Relaxed structures from a DFT study of B on Si's site at the perfect screw dislocation in Si (Fd-3m)

They can include metastable forms and reference structures, such as a clean host or a free molecule. Learned potentials proposed many of the starting structures, and made any amorphous part.

The defect in the dipole's cell (BSi575, charge +1), relaxed in r2SCAN:
576
Lattice="20.3435 -18.8596 1.9249 19.8426 18.8596 -1.9245 0 0 15.3992" pbc="T T T"
Si 28.888 9.806 -0.956
Si 13.281 8.966 -0.692
Si 26.654 9.061 -0.734
Si 13.276 6.61 -0.626
Si 15.501 9.77 -0.555
Si 24.411 13.005 -0.579
Si 17.763 5.874 -0.464
Si 24.45 5.879 -0.518
Si 19.983 6.676 -0.453
Si 19.973 9.035 -0.498
Si 22.196 9.834 -0.539
Si 15.501 12.129 -0.523
Si 22.189 12.197 -0.488
Si 17.72 12.93 -0.448
Si 17.793 3.518 -0.319
Si 24.485 3.51 -0.345
Si 17.698 15.287 -0.314
Si 19.91 16.101 -0.295
Si 13.571 -0.451 0.049
Si 15.737 0.363 -0.026
Si 22.349 0.41 -0.016
Si 39.056 0.383 0.009
Si 19.849 18.455 -0.044
Si 5.594 0.442 0.079
Si 26.545 -0.272 0.216
Si 28.742 0.528 0.296
Si 24.656 -3.489 0.404
Si 13.502 -2.812 0.362
Si 5.484 2.788 0.359
Si 34.52 3.469 0.391
Si 32.3 2.648 0.516
Si 11.316 -3.703 0.644
Si 26.858 -2.636 0.556
Si 7.715 3.514 0.609
Si 11.304 -6.024 0.72
Si 7.707 5.89 0.704
Si 29.138 -6.655 0.84
Si 29.997 6.641 0.848
Si 30.011 9.007 0.92
Si 9.052 -6.692 1.042
Si 9.922 9.024 0.969
Si 9.921 6.659 1.05
Si 31.355 -5.896 1.184
Si 27.69 3.616 1.249
Si 27.743 5.949 1.169
Si 12.158 9.764 1.191
Si 25.546 9.842 1.236
Si 31.345 -3.521 1.281
Si 12.201 2.679 1.35
Si 14.407 5.844 1.343
Si 25.543 12.208 1.297
Si 6.761 -2.665 1.376
Si 16.63 6.642 1.437
Si 23.33 6.69 1.401
Si 16.624 9 1.385
Si 23.32 9.052 1.368
Si 18.845 9.801 1.427
Si 14.377 12.912 1.391
Si 4.543 -3.489 1.498
Si 33.577 -2.801 1.53
Si 14.422 3.485 1.493
Si 21.108 5.895 1.476
Si 18.837 12.159 1.471
Si 21.055 12.961 1.46
Si 10.284 -0.55 1.604
Si 25.56 2.525 1.556
Si 18.922 2.734 1.636
Si 21.137 3.536 1.614
Si 21.027 15.319 1.603
Si 33.458 -0.456 1.811
B 25.507 0.438 1.827
Si 23.608 -0.275 1.907
Si 2.194 0.416 1.905
Si 12.404 0.354 1.884
Si 18.998 0.382 1.905
Si 35.687 0.357 1.91
Si 16.788 -0.43 1.955
Si 6.674 -0.338 2.026
Si 19.156 -16.122 2.184
Si 21.366 -15.306 2.203
Si 21.314 -3.499 2.206
Si 16.832 -2.785 2.188
Si 21.347 -12.948 2.337
Si 19.103 -6.683 2.341
Si 14.619 -3.59 2.292
Si 23.52 -2.648 2.253
Si 35.652 2.702 2.268
Si 4.359 3.577 2.285
Si 16.881 -12.218 2.376
Si 23.564 -12.143 2.411
Si 16.879 -9.855 2.428
Si 23.566 -9.783 2.443
Si 19.101 -9.046 2.386
Si 14.628 -5.947 2.423
Si 21.322 -5.865 2.352
Si 14.657 -13.026 2.467
Si 25.792 -6.619 2.515
Si 10.152 -2.774 2.512
Si 12.405 -9.102 2.625
Si 25.784 -8.975 2.581
Si 12.412 -6.75 2.631
Si 28.024 -3.477 2.577
Si 31.149 3.48 2.558
Si 28.023 -5.846 2.709
Si 8.81 2.87 2.655
Si 31.15 5.842 2.697
Si 28.774 0.559 2.799
Si 8.709 0.564 2.931
Si 28.89 9.819 2.898
Si 7.933 -5.871 3.033
Si 11.055 5.854 3.042
Si 32.505 -6.745 3.106
Si 28.904 2.86 3.076
Si 26.663 6.698 3.149
Si 26.661 9.059 3.138
Si 7.944 -3.5 3.153
Si 30.235 -2.767 3.226
Si 11.058 3.486 3.184
Si 13.28 6.635 3.229
Si 13.275 8.998 3.164
Si 24.451 5.887 3.307
Si 19.971 9.028 3.349
Si 15.501 9.779 3.296
Si 22.194 9.827 3.306
Si 15.494 12.137 3.327
Si 24.407 12.995 3.26
Si 34.707 -3.591 3.446
Si 24.479 3.52 3.419
Si 17.757 5.866 3.383
Si 19.978 6.668 3.391
Si 22.187 12.188 3.358
Si 17.714 12.937 3.403
Si 36.92 -2.787 3.549
Si 3.393 -2.72 3.479
Si 26.625 -0.24 3.495
Si 15.565 2.698 3.473
Si 17.781 3.508 3.524
Si 17.691 15.296 3.539
Si 22.257 2.758 3.56
Si 19.902 16.105 3.56
Si 3.24 -0.378 3.821
Si 20.149 -0.397 3.836
Si 36.869 -0.432 3.783
Si 15.609 0.354 3.831
Si 22.355 0.403 3.777
Si 39.076 0.383 3.833
Si 19.828 18.457 3.83
Si 13.382 -0.458 3.931
Si 5.404 0.438 3.897
Si 32.474 0.352 3.859
Si 22.493 -16.092 4.103
Si 18.026 -15.347 4.14
Si 17.96 -3.563 4.125
Si 20.172 -2.748 4.102
Si 30.347 -0.544 4.137
Si 24.644 -3.467 4.223
Si 13.488 -2.804 4.21
Si 5.471 2.798 4.211
Si 18.006 -12.987 4.281
Si 24.687 -12.927 4.338
Si 20.226 -12.177 4.27
Si 20.223 -9.816 4.312
Si 15.758 -6.724 4.334
Si 22.445 -6.645 4.298
Si 17.976 -5.92 4.26
Si 26.826 -2.571 4.31
Si 34.513 3.483 4.253
Si 13.537 -12.244 4.437
Si 15.757 -9.082 4.368
Si 22.444 -9.008 4.354
Si 24.664 -5.833 4.397
Si 32.291 2.678 4.392
Si 26.908 -12.143 4.509
Si 13.538 -9.89 4.503
Si 26.909 -9.787 4.521
Si 11.256 -3.529 4.458
Si 7.655 3.688 4.496
Si 11.264 -5.905 4.555
Si 7.667 6.008 4.57
Si 29.144 -6.676 4.691
Si 30.018 6.647 4.688
Si 29.137 -9.035 4.768
Si 9.926 9.032 4.822
Si 30.018 9.011 4.764
Si 9.048 -6.675 4.899
Si 9.918 6.672 4.897
Si 31.396 -6.017 5.018
Si 27.803 5.875 5.032
Si 31.404 -3.697 5.09
Si 27.811 3.5 5.124
Si 12.156 9.779 5.067
Si 25.532 9.862 5.081
Si 25.529 12.219 5.149
Si 6.771 -2.697 5.196
Si 12.211 2.65 5.227
Si 14.406 5.832 5.191
Si 23.326 6.68 5.238
Si 16.625 8.998 5.233
Si 23.317 9.046 5.212
Si 4.549 -3.506 5.335
Si 14.431 3.468 5.346
Si 21.102 5.898 5.323
Si 16.629 6.637 5.286
Si 18.848 9.8 5.275
Si 18.841 12.16 5.317
Si 14.379 12.913 5.251
Si 21.062 12.965 5.306
Si 33.591 -2.813 5.376
Si 25.578 2.776 5.374
Si 21.038 15.325 5.448
Si 8.688 0.534 5.454
Si 18.912 2.735 5.48
Si 21.122 3.542 5.457
Si 25.699 0.428 5.595
Si 33.653 -0.453 5.687
Si 6.57 -0.372 5.731
Si 23.471 -0.36 5.745
Si 18.995 0.381 5.715
Si 16.798 -0.432 5.75
Si 2.192 0.415 5.804
Si 35.82 0.359 5.766
Si 12.3 0.324 5.877
Si 19.163 -16.124 6.028
Si 21.374 -15.313 6.049
Si 16.828 -2.784 6.027
Si 14.616 -3.592 6.135
Si 21.299 -3.521 6.06
Si 23.513 -2.706 6.106
Si 35.672 2.7 6.109
Si 4.355 3.578 6.141
Si 21.353 -12.954 6.184
Si 16.88 -12.213 6.229
Si 19.099 -9.048 6.237
Si 19.096 -6.689 6.194
Si 21.315 -5.88 6.204
Si 14.658 -13.018 6.327
Si 23.571 -12.148 6.26
Si 16.878 -9.854 6.28
Si 23.567 -9.789 6.291
Si 14.631 -5.948 6.263
Si 12.406 -9.092 6.446
Si 25.792 -9.002 6.424
Si 12.407 -6.733 6.433
Si 25.789 -6.637 6.354
Si 27.992 -3.458 6.366
Si 8.819 2.758 6.363
Si 31.122 3.479 6.436
Si 28.006 -5.833 6.534
Si 10.162 -2.884 6.504
Si 31.134 5.848 6.555
Si 30.356 -0.575 6.657
Si 28.891 9.811 6.743
Si 10.266 -0.577 6.781
Si 7.916 -5.867 6.891
Si 30.245 -2.879 6.928
Si 11.038 5.849 6.886
Si 32.499 -6.726 7.004
Si 7.913 -3.5 7.031
Si 11.027 3.48 7.007
Si 26.656 6.72 6.956
Si 13.281 8.966 7.008
Si 26.656 9.069 6.963
Si 28.914 2.754 7.075
Si 13.276 6.61 7.074
Si 15.502 9.77 7.145
Si 24.412 13.004 7.12
Si 17.764 5.873 7.234
Si 24.442 5.918 7.163
Si 19.984 6.675 7.243
Si 19.974 9.034 7.2
Si 22.199 9.83 7.155
Si 15.5 12.129 7.177
Si 22.19 12.194 7.209
Si 34.704 -3.591 7.302
Si 3.412 -2.721 7.321
Si 15.581 2.705 7.331
Si 24.457 3.562 7.298
Si 17.719 12.93 7.252
Si 36.915 -2.786 7.41
Si 22.243 2.766 7.399
Si 17.791 3.517 7.378
Si 17.698 15.287 7.385
Si 19.91 16.1 7.406
Si 32.39 0.322 7.563
Si 22.297 0.411 7.631
Si 13.575 -0.451 7.745
Si 3.369 -0.376 7.679
Si 20.09 -0.399 7.681
Si 26.664 -0.365 7.677
Si 36.866 -0.435 7.682
Si 15.743 0.362 7.667
Si 39.056 0.383 7.708
Si 19.847 18.455 7.656
Si 5.593 0.442 7.778
Si 22.487 -16.089 7.964
Si 18.038 -15.34 7.985
Si 17.947 -3.561 7.973
Si 20.159 -2.751 7.95
Si 28.781 0.532 7.987
Si 18.012 -12.984 8.128
Si 20.23 -12.177 8.116
Si 22.441 -6.655 8.149
Si 17.966 -5.919 8.11
Si 24.649 -3.492 8.089
Si 13.503 -2.811 8.061
Si 5.484 2.789 8.059
Si 34.523 3.468 8.091
Si 24.688 -12.924 8.197
Si 20.224 -9.819 8.16
Si 15.751 -9.082 8.219
Si 22.444 -9.014 8.202
Si 15.747 -6.723 8.186
Si 24.662 -5.852 8.243
Si 26.869 -2.684 8.229
Si 32.304 2.647 8.213
Si 13.524 -12.232 8.29
Si 11.317 -3.701 8.343
Si 7.715 3.515 8.309
Si 26.902 -12.121 8.406
Si 13.523 -9.867 8.351
Si 26.907 -9.769 8.396
Si 11.306 -6.021 8.419
Si 7.707 5.891 8.404
Si 29.138 -6.65 8.53
Si 30.016 6.667 8.547
Si 29.139 -9.018 8.615
Si 30.021 9.026 8.621
Si 9.053 -6.688 8.741
Si 9.919 9.03 8.669
Si 9.92 6.663 8.75
Si 31.356 -5.896 8.882
Si 27.755 3.682 8.946
Si 27.764 6.001 8.869
Si 12.158 9.765 8.89
Si 25.547 9.844 8.936
Si 31.345 -3.522 8.974
Si 12.203 2.679 9.05
Si 14.409 5.843 9.043
Si 25.544 12.21 8.997
Si 6.762 -2.665 9.075
Si 16.632 6.641 9.137
Si 23.327 6.698 9.101
Si 16.625 8.999 9.085
Si 23.319 9.058 9.067
Si 18.847 9.8 9.126
Si 14.376 12.912 9.091
Si 4.543 -3.49 9.197
Si 33.578 -2.802 9.228
Si 25.57 2.792 9.231
Si 14.424 3.484 9.193
Si 21.106 5.9 9.176
Si 18.837 12.158 9.17
Si 21.057 12.958 9.159
Si 10.288 -0.549 9.305
Si 18.918 2.735 9.336
Si 21.13 3.542 9.315
Si 21.028 15.316 9.302
Si 33.468 -0.457 9.511
Si 25.512 0.432 9.541
Si 23.345 -0.375 9.615
Si 2.193 0.416 9.605
Si 12.409 0.355 9.583
Si 18.992 0.383 9.605
Si 35.693 0.357 9.61
Si 16.786 -0.429 9.654
Si 6.675 -0.339 9.725
Si 19.156 -16.122 9.883
Si 21.366 -15.305 9.903
Si 21.284 -3.533 9.908
Si 16.833 -2.784 9.888
Si 21.347 -12.948 10.036
Si 19.091 -6.696 10.041
Si 14.62 -3.587 9.991
Si 23.494 -2.718 9.955
Si 35.653 2.702 9.968
Si 4.359 3.578 9.985
Si 16.88 -12.221 10.076
Si 23.564 -12.143 10.111
Si 16.875 -9.86 10.127
Si 23.566 -9.783 10.143
Si 19.096 -9.055 10.085
Si 14.631 -5.944 10.123
Si 21.308 -5.89 10.052
Si 14.657 -13.027 10.167
Si 25.791 -6.617 10.214
Si 10.154 -2.773 10.212
Si 12.413 -9.092 10.324
Si 25.784 -8.974 10.28
Si 12.416 -6.743 10.331
Si 28.038 -3.481 10.278
Si 31.153 3.478 10.258
Si 28.026 -5.849 10.403
Si 8.811 2.871 10.355
Si 31.151 5.843 10.398
Si 28.797 0.561 10.512
Si 8.71 0.564 10.63
Si 28.893 9.825 10.6
Si 7.934 -5.869 10.733
Si 11.055 5.855 10.741
Si 32.503 -6.744 10.806
Si 28.905 2.866 10.789
Si 26.662 9.068 10.842
Si 7.945 -3.499 10.852
Si 30.246 -2.767 10.923
Si 11.058 3.487 10.883
Si 13.281 6.635 10.929
Si 26.664 6.709 10.857
Si 13.274 8.998 10.863
Si 24.442 5.923 11.025
Si 19.971 9.029 11.049
Si 15.502 9.779 10.995
Si 22.195 9.824 11.012
Si 15.494 12.137 11.027
Si 24.408 12.994 10.961
Si 34.707 -3.591 11.146
Si 17.758 5.866 11.084
Si 19.978 6.671 11.094
Si 22.188 12.186 11.06
Si 17.714 12.937 11.103
Si 36.92 -2.787 11.249
Si 3.393 -2.721 11.178
Si 15.566 2.698 11.174
Si 17.782 3.507 11.227
Si 24.462 3.568 11.162
Si 17.69 15.295 11.239
Si 22.25 2.767 11.26
Si 19.902 16.103 11.26
Si 26.766 -0.325 11.444
Si 3.24 -0.379 11.52
Si 36.868 -0.432 11.487
Si 15.615 0.355 11.536
Si 22.301 0.416 11.535
Si 39.076 0.382 11.535
Si 19.829 18.456 11.53
Si 13.387 -0.457 11.633
Si 20.112 -0.398 11.558
Si 5.405 0.437 11.596
Si 32.491 0.354 11.56
Si 22.493 -16.092 11.803
Si 18.028 -15.347 11.84
Si 17.956 -3.565 11.827
Si 20.168 -2.752 11.808
Si 30.371 -0.547 11.841
Si 24.64 -3.474 11.943
Si 13.49 -2.803 11.911
Si 5.471 2.797 11.911
Si 18.006 -12.988 11.981
Si 24.686 -12.926 12.038
Si 20.226 -12.178 11.971
Si 20.222 -9.818 12.012
Si 15.756 -6.725 12.035
Si 22.441 -6.65 12.001
Si 17.974 -5.922 11.961
Si 34.515 3.484 11.953
Si 13.538 -12.245 12.137
Si 15.756 -9.084 12.068
Si 22.443 -9.011 12.055
Si 24.661 -5.839 12.098
Si 26.858 -2.652 12.063
Si 32.294 2.677 12.095
Si 26.908 -12.141 12.209
Si 13.538 -9.89 12.204
Si 26.909 -9.785 12.221
Si 11.258 -3.527 12.159
Si 7.655 3.688 12.195
Si 11.265 -5.902 12.255
Si 7.667 6.008 12.269
Si 29.14 -6.666 12.398
Si 30.017 6.645 12.389
Si 29.135 -9.028 12.47
Si 9.925 9.034 12.522
Si 30.018 9.01 12.464
Si 9.049 -6.67 12.6
Si 9.918 6.674 12.596
Si 31.396 -6.016 12.719
Si 27.801 5.874 12.735
Si 31.407 -3.698 12.791
Si 27.809 3.499 12.838
Si 12.156 9.779 12.767
Si 25.531 9.863 12.786
Si 6.771 -2.697 12.896
Si 12.211 2.65 12.926
Si 14.407 5.832 12.89
Si 16.625 8.998 12.933
Si 23.317 9.047 12.925
Si 25.529 12.219 12.851
Si 4.55 -3.506 13.035
Si 14.431 3.468 13.047
Si 21.101 5.901 13.027
Si 16.63 6.637 12.987
Si 23.326 6.682 12.967
Si 18.848 9.8 12.975
Si 18.841 12.16 13.017
Si 14.378 12.913 12.951
Si 21.062 12.965 13.007
Si 33.592 -2.812 13.078
Si 25.576 2.775 13.092
Si 21.038 15.325 13.148
Si 8.688 0.533 13.152
Si 18.915 2.735 13.184
Si 21.126 3.546 13.166
Si 33.65 -0.454 13.397
Si 6.57 -0.372 13.43
Si 18.994 0.383 13.445
Si 25.703 0.439 13.432
Si 16.798 -0.431 13.464
Si 23.474 -0.358 13.466
Si 2.192 0.414 13.504
Si 35.817 0.358 13.47
Si 12.3 0.324 13.577
Si 19.163 -16.125 13.728
Si 21.374 -15.313 13.749
Si 16.829 -2.783 13.73
Si 14.617 -3.591 13.837
Si 21.299 -3.52 13.765
Si 23.513 -2.704 13.823
Si 35.672 2.7 13.81
Si 4.355 3.577 13.841
Si 21.353 -12.954 13.885
Si 16.881 -12.213 13.929
Si 19.099 -9.048 13.938
Si 19.096 -6.689 13.895
Si 21.315 -5.879 13.905
Si 14.659 -13.017 14.028
Si 23.571 -12.149 13.96
Si 16.878 -9.853 13.98
Si 23.566 -9.79 13.992
Si 14.631 -5.948 13.964
Si 12.406 -9.092 14.147
Si 25.791 -9.003 14.125
Si 12.407 -6.734 14.133
Si 25.786 -6.639 14.06
Si 27.996 -3.461 14.117
Si 8.819 2.757 14.062
Si 31.115 3.475 14.137
Si 10.162 -2.884 14.204
Si 28.002 -5.836 14.253
Si 31.131 5.842 14.256
Si 30.325 -0.574 14.362
Si 10.265 -0.578 14.48
Si 7.916 -5.867 14.592
Si 30.253 -2.88 14.632
Si 11.039 5.848 14.584
Si 32.499 -6.726 14.704
Si 7.913 -3.5 14.732
Si 11.026 3.48 14.705
Si 26.652 6.71 14.662
Si 28.909 2.745 14.785
Si 34.703 -3.591 15.003
Si 3.412 -2.722 15.02
Si 15.582 2.705 15.032
Si 36.914 -2.786 15.11
Si 22.255 2.757 15.098
Si 32.369 0.322 15.264
Si 3.37 -0.376 15.378
Si 20.129 -0.393 15.401
Si 36.866 -0.435 15.385
Si 22.487 -16.09 15.663
Si 18.038 -15.34 15.686
Si 17.952 -3.558 15.675
Si 20.163 -2.745 15.656
Si 18.013 -12.984 15.828
Si 20.23 -12.177 15.816
Si 17.969 -5.916 15.811
Si 24.688 -12.925 15.897
Si 20.225 -9.818 15.86
Si 15.751 -9.081 15.92
Si 22.444 -9.012 15.903
Si 15.748 -6.722 15.887
Si 22.443 -6.652 15.851
Si 24.661 -5.849 15.947
Si 13.521 -12.234 15.991
Si 26.903 -12.123 16.106
Si 13.522 -9.869 16.052
Si 26.907 -9.771 16.097
Si 29.14 -9.021 16.319
